Relaxed structures: C2/c Nb2O5(100) on P3221 SiO2(10-10)

1 cell of Nb2O5(100) on 1 of SiO2(10-10), with [010] along [1-210]; the film is strained by +0.1% and −2.9% in the plane and +1.0% along its normal. The learned potential PET-MAD placed the film on the substrate, for up to three pairs of terminations. DFT then relaxed up to 6 Å on each side of the interface, with the rest of the substrate held and the rest of the film rigid, and the same atoms of each slab alone.

The interface (12 Nb, 60 O and 15 Si atoms), relaxed in r2SCAN+rVV10:
87
Lattice="4.874 0 0 0 5.3827 0 0 0 53.76" pbc="T T F"
O 4.473 4.505 6.993
Si 4.843 3.753 8.244
O 4.135 2.419 8.786
O 1.075 4.196 9.34
O 2.128 1.178 9.93
Si 3.595 1.794 10.176
Si 1.16 5.38 10.452
O 4.555 0.599 10.682
O 3.562 2.972 11.278
O 1.696 4.76 11.835
Si 2.619 3.579 12.438
O 1.676 2.396 13.003
O 3.544 4.193 13.603
O 4.529 1.19 14.172
Si 1.132 1.794 14.397
Si 3.569 0 14.698
O 2.092 0.604 14.924
O 1.107 2.984 15.492
O 4.112 4.779 16.09
Si 0.173 3.588 16.658
O 4.112 2.398 17.226
O 1.107 4.193 17.824
O 2.092 1.19 18.393
Si 3.569 1.794 18.619
Si 1.132 0 18.919
O 4.529 0.604 19.144
O 3.544 2.984 19.713
O 1.675 4.779 20.311
Si 2.61 3.588 20.879
O 1.675 2.398 21.447
O 3.544 4.193 22.045
O 4.529 1.19 22.614
Si 1.132 1.794 22.84
Si 3.567 0.001 23.138
O 2.088 0.6 23.358
O 1.108 2.984 23.942
O 4.101 4.768 24.531
Si 0.102 3.526 25.082
O 4.018 2.293 25.508
O 0.919 4.048 26.374
O 2.033 1.008 26.619
Si 3.423 1.776 26.917
Si 1.034 5.342 27.321
O 4.446 0.664 27.581
O 3.242 3.002 27.93
O 1.473 4.993 28.857
O 0.979 2.26 29.293
Nb 2.513 3.297 29.728
Nb 0.112 0.732 30.109
O 3.992 4.523 30.09
O 3.439 1.749 30.334
O 1.862 3.668 31.585
O 0.892 0.865 31.778
O 3.458 0.142 33.029
O 4.047 2.838 33.035
Nb 2.44 4.048 33.33
Nb 0.121 1.367 33.488
O 1.687 2.245 34.245
O 0.945 4.916 34.253
O 4.114 1.242 35.349
O 3.381 3.935 35.346
Nb 2.592 2.104 36.186
Nb 0.027 4.795 36.188
O 1.582 0.666 36.57
O 1.038 3.358 36.573
O 3.28 2.546 37.916
O 4.214 5.24 37.917
O 1.04 1.744 39.262
O 1.58 4.435 39.261
Nb 0.026 0.309 39.643
Nb 2.594 2.999 39.642
O 3.38 1.171 40.484
O 4.114 3.864 40.486
O 0.944 0.162 41.573
O 1.677 2.852 41.576
Nb 2.479 1.023 42.403
Nb 0.143 3.716 42.404
O 4.057 2.243 42.796
O 3.436 4.933 42.801
O 1.83 1.487 44.141
O 0.788 4.176 44.144
Nb 2.401 1.583 45.936
Nb 0.212 4.273 45.938
O 3.947 0.51 45.98
O 3.536 3.202 45.984
O 1.484 0.135 46.757
O 1.126 2.825 46.759

The strained slab of C2/c Nb2O5(100) alone (12 Nb and 30 O atoms), relaxed in r2SCAN+rVV10:
42
Lattice="4.874 0 0 0 5.3827 0 0 0 30.72" pbc="T T F"
O 1.085 2.332 6.534
O 1.537 5.024 6.535
Nb 0.23 0.75 7.34
O 3.554 1.939 7.327
Nb 2.39 3.441 7.339
O 3.943 4.63 7.327
O 0.808 0.894 9.138
O 1.813 3.585 9.137
O 3.442 0.139 10.481
O 4.054 2.831 10.482
Nb 0.148 1.352 10.865
Nb 2.473 4.044 10.864
O 1.684 2.22 11.7
O 0.938 4.91 11.699
O 4.115 1.23 12.794
O 3.382 3.923 12.791
Nb 2.593 2.092 13.632
Nb 0.028 4.783 13.633
O 1.583 0.654 14.015
O 1.039 3.346 14.018
O 3.281 2.534 15.362
O 4.215 5.227 15.362
O 1.042 1.732 16.707
O 1.581 4.422 16.707
Nb 0.027 0.297 17.088
Nb 2.595 2.987 17.087
O 3.381 1.158 17.929
O 4.115 3.852 17.931
O 0.945 0.15 19.018
O 1.678 2.84 19.021
Nb 2.48 1.011 19.848
Nb 0.145 3.704 19.849
O 4.059 2.231 20.241
O 3.437 4.92 20.246
O 1.831 1.475 21.587
O 0.789 4.164 21.59
O 3.949 0.497 23.426
Nb 2.402 1.571 23.381
O 3.537 3.19 23.429
Nb 0.214 4.261 23.383
O 1.486 0.122 24.202
O 1.127 2.813 24.204

The interface (12 Nb, 60 O and 15 Si atoms), relaxed in r2SCAN+rVV10:
87
Lattice="4.874 0 0 0 5.3827 0 0 0 53.76" pbc="T T F"
O 0.984 3.945 7.427
O 2.753 0.761 7.666
Si 1.468 5.165 8.217
Si 3.839 1.584 8.434
O 0.406 1.032 8.523
O 3.558 2.802 9.379
O 1.97 4.863 9.781
Si 2.636 3.586 10.476
O 1.626 2.469 11.051
O 3.572 4.16 11.663
O 4.532 1.18 12.186
Si 1.129 1.802 12.431
Si 3.569 0 12.732
O 2.092 0.604 12.957
O 1.107 2.984 13.526
O 4.112 4.779 14.124
Si 0.173 3.588 14.692
O 4.112 2.398 15.26
O 1.107 4.193 15.858
O 2.092 1.19 16.427
Si 3.569 1.794 16.652
Si 1.132 0 16.953
O 4.529 0.604 17.178
O 3.544 2.984 17.747
O 1.675 4.779 18.345
Si 2.61 3.588 18.913
O 1.675 2.398 19.481
O 3.544 4.193 20.079
O 4.529 1.19 20.647
Si 1.132 1.794 20.873
Si 3.569 0 21.174
O 2.092 0.604 21.399
O 1.107 2.984 21.968
O 4.121 4.782 22.565
Si 0.132 3.548 23.124
O 4.027 2.36 23.608
O 1.003 4.073 24.376
O 2 1.101 24.646
Si 3.449 1.728 24.973
Si 1.053 5.376 25.338
O 4.444 0.585 25.535
O 3.286 2.884 26.084
O 1.715 4.926 26.751
Si 2.322 3.481 27.221
O 1.068 2.541 27.604
O 3.268 3.85 28.52
O 3.744 1.188 28.723
Nb 0.029 2.635 29.279
O 0.896 4.356 29.586
Nb 2.479 0.074 29.655
O 1.426 1.561 30.004
O 4.192 2.55 31.164
O 3.231 5.18 31.304
O 0.905 0.62 32.588
O 1.5 3.304 32.606
Nb 4.759 2.104 32.892
Nb 2.435 4.778 33.048
O 3.261 1.226 33.8
O 4.004 3.901 33.81
O 0.824 2.209 34.906
O 1.557 4.902 34.909
Nb 2.344 1.349 35.748
Nb 0.035 4.04 35.747
O 3.899 0.095 36.13
O 3.355 2.787 36.133
O 1.657 0.905 37.477
O 0.723 3.598 37.476
O 3.897 1.71 38.822
O 3.357 4.4 38.822
Nb 2.343 0.453 39.203
Nb 0.037 3.145 39.202
O 1.557 2.28 40.045
O 0.823 4.974 40.044
O 3.261 0.599 41.133
O 3.994 3.292 41.136
Nb 2.46 2.429 41.964
Nb 4.796 5.121 41.963
O 0.879 1.212 42.361
O 1.501 3.901 42.356
O 3.105 1.968 43.704
O 4.147 4.657 43.701
O 1.39 0.252 45.541
Nb 2.529 1.871 45.498
O 0.979 2.942 45.544
Nb 4.718 4.561 45.496
O 3.801 0.627 46.317
O 3.443 3.319 46.319
